Relaxed crystal structures

Ni2TiGa (Fm-3m), relaxed in PBEsol:
{"group": "Fm-3m", "cell": {"a": 5.811}, "sites": [["Ni", "8c", 0.25, 0.25, 0.25], ["Ti", "4a", 0, 0, 0], ["Ga", "4b", 0.5, 0.5, 0.5]]}
